Relaxed surfaces of SrSc34N30O5 (I4/m)

Miller indices refer to the conventional cell with roughly a = 7.1 Å, c = 31.5 Å. A slab's termination, or an adsorbate's site, needn't be the most stable one. Unless it was free, the lattice is the bulk crystal's, which may come from another functional.

A (001) slab with N20Sc24SrO5 beyond the crystal's formula (N50O10Sc58Sr2), relaxed in r2SCAN:
120
Lattice="7.1383 0 0 0 7.1383 0 0 0 40.2545" pbc="T T F"
Sc 0 0 7.774
N 4.991 0.714 7.774
Sc 2.827 1.382 7.831
N 0.714 2.147 7.774
Sc 5.756 2.827 7.831
O 3.569 3.569 7.81
Sc 1.382 4.311 7.831
N 6.424 4.991 7.774
Sc 4.311 5.756 7.831
N 2.147 6.424 7.774
O 0 0 9.836
Sc 4.943 0.745 10.013
N 2.845 1.441 9.961
Sc 0.745 2.195 10.013
N 5.697 2.845 9.961
Sc 3.569 3.569 10.005
N 1.441 4.293 9.961
Sc 6.394 4.943 10.013
N 4.293 5.697 9.961
Sc 2.195 6.394 10.013
N 4.856 0.767 12.242
N 0.767 2.282 12.242
N 6.371 4.856 12.242
N 2.282 6.371 12.242
Sr 0 0 12.272
Sc 2.838 1.403 12.274
Sc 5.736 2.838 12.274
O 3.569 3.569 12.25
Sc 1.403 4.3 12.274
Sc 4.3 5.736 12.274
Sc 4.942 0.745 14.537
N 2.848 1.445 14.522
Sc 0.745 2.196 14.537
N 5.694 2.848 14.522
Sc 3.569 3.569 14.527
N 1.445 4.29 14.522
Sc 6.394 4.942 14.537
N 4.29 5.694 14.522
Sc 2.196 6.394 14.537
O 0 0 14.662
O 3.569 3.569 16.745
Sc 0 0 16.813
N 4.991 0.716 16.759
Sc 2.833 1.391 16.779
N 0.716 2.147 16.759
Sc 5.747 2.833 16.779
Sc 1.391 4.306 16.779
N 6.423 4.991 16.759
Sc 4.306 5.747 16.779
N 2.147 6.423 16.759
N 0 0 19.018
Sc 4.99 0.721 19.014
N 2.859 1.438 18.994
Sc 0.721 2.148 19.014
N 5.7 2.859 18.994
N 1.438 4.279 18.994
Sc 6.417 4.99 19.014
N 4.279 5.7 18.994
Sc 2.148 6.417 19.014
Sc 3.569 3.569 19.052
Sc 0 0 21.203
Sc 2.848 1.421 21.241
Sc 5.717 2.848 21.241
N 3.569 3.569 21.237
Sc 1.421 4.291 21.241
Sc 4.291 5.717 21.241
N 5.008 0.71 21.26
N 0.71 2.131 21.26
N 6.429 5.008 21.26
N 2.131 6.429 21.26
Sc 3.569 3.569 23.442
O 0 0 23.509
Sc 4.96 0.737 23.475
N 2.853 1.422 23.496
Sc 0.737 2.178 23.475
N 5.716 2.853 23.496
N 1.422 4.285 23.496
Sc 6.402 4.96 23.475
N 4.285 5.716 23.496
Sc 2.178 6.402 23.475
O 3.569 3.569 25.593
Sc 0 0 25.728
N 5.014 0.721 25.732
Sc 2.825 1.373 25.717
N 0.721 2.124 25.732
Sc 5.765 2.825 25.717
Sc 1.373 4.314 25.717
N 6.417 5.014 25.732
Sc 4.314 5.765 25.717
N 2.124 6.417 25.732
O 0 0 28.004
Sc 4.972 0.731 27.981
N 2.802 1.287 28.013
Sc 0.731 2.167 27.981
N 5.851 2.802 28.013
Sr 3.569 3.569 27.983
N 1.287 4.337 28.013
Sc 6.408 4.972 27.981
N 4.337 5.851 28.013
Sc 2.167 6.408 27.981
Sc 0 0 30.25
Sc 2.824 1.374 30.241
Sc 5.764 2.824 30.241
Sc 1.374 4.314 30.241
Sc 4.314 5.764 30.241
N 5.01 0.724 30.293
N 0.724 2.128 30.293
N 6.415 5.01 30.293
N 2.128 6.415 30.293
O 3.569 3.569 30.419
O 0 0 32.445
Sc 4.951 0.742 32.424
Sc 0.742 2.187 32.424
Sc 6.397 4.951 32.424
Sc 2.187 6.397 32.424
N 2.855 1.422 32.481
N 5.716 2.855 32.481
Sc 3.569 3.569 32.481
N 1.422 4.284 32.481
N 4.284 5.716 32.481

A (001) slab with N8Sc14SrO5 beyond the crystal's formula (N98O20Sc116Sr4), relaxed in r2SCAN:
238
Lattice="7.1383 0 0 0 14.2767 0 0 0 40.2545" pbc="T T F"
Sc 7.042 7.206 7.748
N 4.987 0.71 7.776
Sc 2.835 1.354 7.839
N 0.709 2.149 7.769
Sc 5.723 2.791 7.842
O 3.565 3.578 7.79
Sc 1.339 4.174 7.803
N 6.425 4.995 7.755
Sc 4.405 5.693 7.811
N 4.996 7.846 7.751
Sc 2.874 8.669 7.819
N 0.731 9.276 7.757
Sc 5.771 10.009 7.841
O 3.574 10.694 7.803
Sc 1.379 11.475 7.84
N 6.426 12.132 7.775
Sc 4.311 12.898 7.841
N 2.146 13.56 7.774
Sc 7.134 14.265 7.781
O -0.001 -0.001 9.841
O 0.016 7.137 9.808
N 1.441 4.291 9.939
N 4.292 5.695 9.942
N 2.849 8.58 9.944
Sc 4.939 0.739 10.026
N 2.842 1.435 9.966
Sc 0.738 2.179 10.028
N 5.696 2.839 9.963
Sc 3.562 3.57 9.999
Sc 6.412 4.936 10.011
Sc 4.931 7.881 10.008
Sc 0.751 9.333 10.01
N 5.701 9.986 9.963
Sc 3.577 10.721 10.028
N 1.443 11.434 9.968
Sc 6.397 12.083 10.026
N 4.295 12.838 9.971
Sc 2.196 13.531 10.024
Sc 2.204 6.392 10.068
N 4.856 0.768 12.25
N 0.767 2.28 12.243
O 3.569 3.57 12.249
N 6.372 4.857 12.239
N 2.282 6.368 12.216
N 4.856 7.903 12.237
N 0.771 9.418 12.241
N 6.372 11.993 12.249
N 2.282 13.508 12.25
Sc 2.838 1.403 12.276
Sc 5.731 2.838 12.271
Sc 1.401 4.293 12.274
Sc 4.31 5.732 12.271
Sr 7.136 7.139 12.264
Sc 2.841 8.551 12.273
Sc 5.74 9.973 12.272
O 3.57 10.706 12.257
Sc 1.403 11.438 12.276
Sc 4.301 12.873 12.279
Sr 7.138 14.275 12.278
Sc 4.942 0.745 14.537
N 2.848 1.445 14.526
Sc 0.744 2.196 14.537
N 5.694 2.849 14.524
Sc 3.569 3.57 14.524
N 1.445 4.291 14.52
Sc 6.395 4.942 14.532
N 4.289 5.694 14.519
Sc 2.196 6.394 14.536
Sc 4.943 7.881 14.532
N 2.848 8.581 14.521
Sc 0.745 9.332 14.534
N 5.694 9.984 14.524
Sc 3.57 10.706 14.526
N 1.445 11.427 14.526
Sc 6.394 12.078 14.538
N 4.291 12.832 14.528
Sc 2.196 13.531 14.538
O 0 0 14.665
O 0.001 7.137 14.656
O 3.569 3.57 16.746
O 3.57 10.707 16.747
Sc 0 0 16.814
N 4.991 0.716 16.761
Sc 2.832 1.392 16.779
N 0.715 2.148 16.76
Sc 5.747 2.833 16.778
Sc 1.391 4.306 16.778
N 6.423 4.992 16.758
Sc 4.306 5.747 16.777
N 2.147 6.422 16.756
Sc 0 7.138 16.81
N 4.992 7.853 16.758
Sc 2.833 8.528 16.777
N 0.716 9.284 16.758
Sc 5.748 9.969 16.778
Sc 1.391 11.443 16.779
N 6.423 12.129 16.761
Sc 4.306 12.885 16.78
N 2.147 13.561 16.761
N 0 0 19.019
Sc 4.991 0.722 19.014
N 2.859 1.439 18.995
Sc 0.722 2.15 19.014
N 5.7 2.86 18.995
N 1.438 4.279 18.994
Sc 6.417 4.991 19.013
N 4.279 5.7 18.994
Sc 2.148 6.416 19.012
N 0 7.138 19.017
Sc 4.99 7.858 19.012
N 2.86 8.576 18.994
Sc 0.721 9.285 19.013
N 5.7 9.997 18.994
N 1.439 11.417 18.994
Sc 6.417 12.128 19.014
N 4.279 12.838 18.995
Sc 2.148 13.556 19.014
Sc 3.569 3.57 19.052
Sc 3.569 10.706 19.052
Sc 0 0.001 21.203
Sc 2.848 1.423 21.242
Sc 5.718 2.849 21.242
N 3.569 3.57 21.238
Sc 1.421 4.291 21.242
Sc 4.29 5.717 21.241
Sc 0 7.137 21.202
Sc 2.848 8.558 21.24
Sc 5.717 9.985 21.24
N 3.569 10.708 21.236
Sc 1.421 11.429 21.24
Sc 4.291 12.856 21.241
N 5.007 0.71 21.26
N 0.71 2.131 21.261
N 6.429 5.008 21.261
N 2.131 6.428 21.26
N 5.008 7.848 21.26
N 0.71 9.269 21.26
N 6.428 12.146 21.26
N 2.131 13.567 21.26
Sc 3.569 3.57 23.444
Sc 3.569 10.707 23.441
O 0 0.001 23.508
Sc 4.96 0.738 23.476
N 2.853 1.423 23.496
Sc 0.736 2.179 23.477
N 5.716 2.855 23.497
N 1.422 4.285 23.499
Sc 6.401 4.961 23.478
N 4.284 5.716 23.496
Sc 2.178 6.401 23.477
O 0 7.138 23.509
Sc 4.96 7.874 23.476
N 2.854 8.56 23.495
Sc 0.737 9.316 23.475
N 5.717 9.992 23.494
N 1.422 11.423 23.494
Sc 6.401 12.099 23.475
N 4.284 12.855 23.494
Sc 2.178 13.541 23.475
O 3.568 3.57 25.598
O 3.569 10.708 25.589
Sc 7.137 0.002 25.729
N 5.013 0.723 25.731
Sc 2.824 1.375 25.72
N 0.721 2.126 25.734
Sc 5.765 2.826 25.722
Sc 1.373 4.313 25.719
N 6.418 5.014 25.736
Sc 4.313 5.765 25.722
N 2.124 6.416 25.734
Sc 0.001 7.137 25.73
N 5.014 7.859 25.73
Sc 2.825 8.511 25.718
N 0.722 9.262 25.729
Sc 5.766 9.962 25.717
Sc 1.373 11.453 25.717
N 6.417 12.152 25.727
Sc 4.314 12.906 25.717
N 2.124 13.557 25.729
O 7.137 0.001 27.997
Sc 4.968 0.735 27.983
N 2.798 1.289 28.013
Sc 0.728 2.157 27.982
N 5.851 2.804 28.018
Sr 3.571 3.568 27.991
N 1.288 4.34 28.038
Sc 6.397 4.976 27.984
N 4.335 5.851 28.016
Sc 2.168 6.414 27.981
O 0 7.138 28.006
Sc 4.977 7.869 27.983
N 2.802 8.427 28.012
Sc 0.732 9.304 27.979
N 5.852 9.939 28.005
Sr 3.57 10.709 27.976
N 1.287 11.476 28.005
Sc 6.406 12.111 27.976
N 4.335 12.991 28.005
Sc 2.166 13.546 27.979
Sc 2.818 1.375 30.245
Sc 5.776 2.826 30.247
Sc 1.365 4.315 30.187
Sc 4.296 5.771 30.244
Sc 2.831 8.529 30.226
Sc 5.768 9.969 30.229
Sc 1.373 11.453 30.231
Sc 4.31 12.901 30.229
Sc 7.131 14.264 30.226
N 5.006 0.722 30.292
N 0.721 2.127 30.311
N 6.416 5.013 30.313
N 2.129 6.417 30.316
Sc 0.007 7.138 30.255
N 5.012 7.868 30.291
N 0.727 9.273 30.289
N 6.412 12.146 30.283
N 2.126 13.55 30.287
O 3.553 3.571 30.446
O 3.57 10.708 30.413
Sc 4.936 0.698 32.414
Sc 0.695 2.038 32.435
Sc 6.303 5.014 32.443
Sc 4.985 7.917 32.413
Sc 0.735 9.353 32.416
Sc 6.396 12.087 32.413
Sc 2.191 13.509 32.415
O 7.134 0.014 32.451
N 2.838 1.431 32.497
N 5.712 2.862 32.503
Sc 3.666 3.501 32.507
N 4.283 5.713 32.5
Sc 2.23 6.533 32.452
O 0.004 7.129 32.465
N 2.86 8.558 32.486
N 5.721 9.997 32.479
Sc 3.574 10.719 32.474
N 1.423 11.425 32.481
N 4.282 12.852 32.48
